Relaxed structures from a DFT study of an adlayer of CH on Si-terminated IrSi(011) (axes b < a < c)

They can include metastable forms and reference structures, such as a clean host or a free molecule. Learned potentials proposed many of the starting structures, and made any amorphous part.

A slab (C20H20Ir48Si48), relaxed in rev-vdW-DF2 with the first 48 atoms held:
136
Lattice="13.176 0 0 -5.5698 11.9409 0 0 0 22.5" pbc="T T F"
Si 6.923 2.416 6
Si -0.296 2.818 6
Si 2.237 5.401 6
Si 8.194 5.803 6
Si -2.449 8.386 6
Si 3.507 8.788 6
Si 6.04 11.371 6
Si -1.179 11.774 6
Ir 0.398 0.6 6.788
Ir 4.62 2.107 6.788
Ir 8.888 3.585 6.788
Ir -0.066 5.092 6.788
Ir 4.201 6.571 6.788
Ir 8.423 8.078 6.788
Ir -0.485 9.556 6.788
Ir 3.737 11.063 6.788
Ir 6.696 0.194 7.05
Ir 10.963 1.672 7.05
Ir 2.009 3.179 7.05
Ir 6.277 4.657 7.05
Ir -2.677 6.164 7.05
Ir 1.59 7.643 7.05
Ir 5.812 9.15 7.05
Ir -3.096 10.628 7.05
Si 2.703 0.961 7.837
Si 8.66 1.364 7.837
Si 11.193 3.947 7.837
Si 3.973 4.349 7.837
Si 6.506 6.932 7.837
Si -0.713 7.334 7.837
Si 1.82 9.917 7.837
Si 7.777 10.319 7.837
Si 12.434 0.724 8.916
Si 5.215 1.126 8.916
Si 7.747 3.709 8.916
Si 0.528 4.111 8.916
Si 3.061 6.694 8.916
Si 9.018 7.096 8.916
Si -1.625 9.68 8.916
Si 4.331 10.082 8.916
Ir 10.131 0.415 9.704
Ir 1.222 1.894 9.704
Ir 5.444 3.401 9.704
Ir 9.712 4.879 9.704
Ir 0.758 6.386 9.704
Ir 5.025 7.864 9.704
Ir -3.929 9.371 9.704
Ir 0.339 10.849 9.704
Ir 7.531 1.486 9.898
Ir 2.853 4.5 9.934
Ir -1.844 7.485 9.894
Ir 6.652 10.47 9.855
Ir 11.767 2.956 10.014
Ir 7.1 5.976 10.043
Ir -2.267 11.93 10.038
Ir 2.406 8.927 10.075
Si -1.203 5.292 10.644
Si 7.376 8.268 10.62
Si 3.501 2.325 10.668
Si 4.766 5.63 10.839
Si 0.066 8.618 10.849
Si 2.664 11.198 10.774
Si -4.608 11.593 10.835
Si 9.407 2.654 10.869
Si 1.237 5.259 11.732
Si 6.092 2.479 11.771
Si 8.491 5.008 11.836
Si 3.938 7.927 11.767
Si -3.322 8.432 11.78
Si -0.765 10.928 11.848
Si 5.153 11.415 11.809
Si 0.011 1.911 11.867
Ir 5.976 9.211 12.252
Ir 6.873 0.258 12.438
Ir -2.598 6.236 12.393
Ir 2.069 3.092 12.47
Ir 4.226 1.197 12.565
Ir -0.667 4.073 12.58
Ir 10.779 1.765 12.678
Ir 6.16 4.827 12.661
Ir 7.955 7.233 12.711
Ir 1.44 7.522 12.719
Ir -3.108 10.712 12.682
Ir 3.425 5.753 13.126
Ir 3.538 9.898 13.128
Ir 7.268 11.826 13.109
Ir 8.139 2.96 13.271
Ir -0.979 8.84 13.251
C 3.211 7.827 13.634
C 0.135 10.841 13.646
C 9.304 4.985 13.682
C 0.905 1.585 13.806
C -1.533 6.932 14.025
Si 2.49 0.751 14.063
C 7.79 1.037 14.087
C 3.198 3.901 14.081
Si 10.735 3.944 14.2
Si -0.106 5.704 14.195
C 5.216 5.929 14.193
Si 6.024 7.607 14.241
C 5.269 9.293 14.192
C -4.771 10.677 14.246
Si 9.381 0.009 14.292
C 11.252 0.445 14.332
Si 4.698 2.809 14.292
C 6.439 3.549 14.344
C 1.701 6.105 14.311
Si 8.847 8.902 14.297
C 9.742 2.463 14.424
C -2.53 9.445 14.404
Si 1.499 9.954 14.436
H -0.526 11.33 14.362
H 8.743 5.445 14.5
C 0.576 8.377 14.468
H 0.405 2.139 14.602
H 3.261 7.818 14.726
H 5.638 10.044 14.898
H 7.189 1.109 15.009
C 3.97 1.282 15.014
H 2.586 3.942 14.996
C -0.852 4.257 14.974
H -2.127 7.025 14.952
C 7.719 7.634 14.96
H 11.616 1.023 15.2
H 5.186 5.433 15.176
C 3.016 10.527 15.231
H -4.448 11.164 15.199
H 6.691 4.105 15.261
H 2.025 6.559 15.26
H -2.285 10.051 15.295
H 9.691 1.906 15.373
H 0.409 7.757 15.357
H 8.105 6.786 15.541
H 4.552 0.567 15.607
H -0.326 3.505 15.569
H 3.535 9.894 15.96
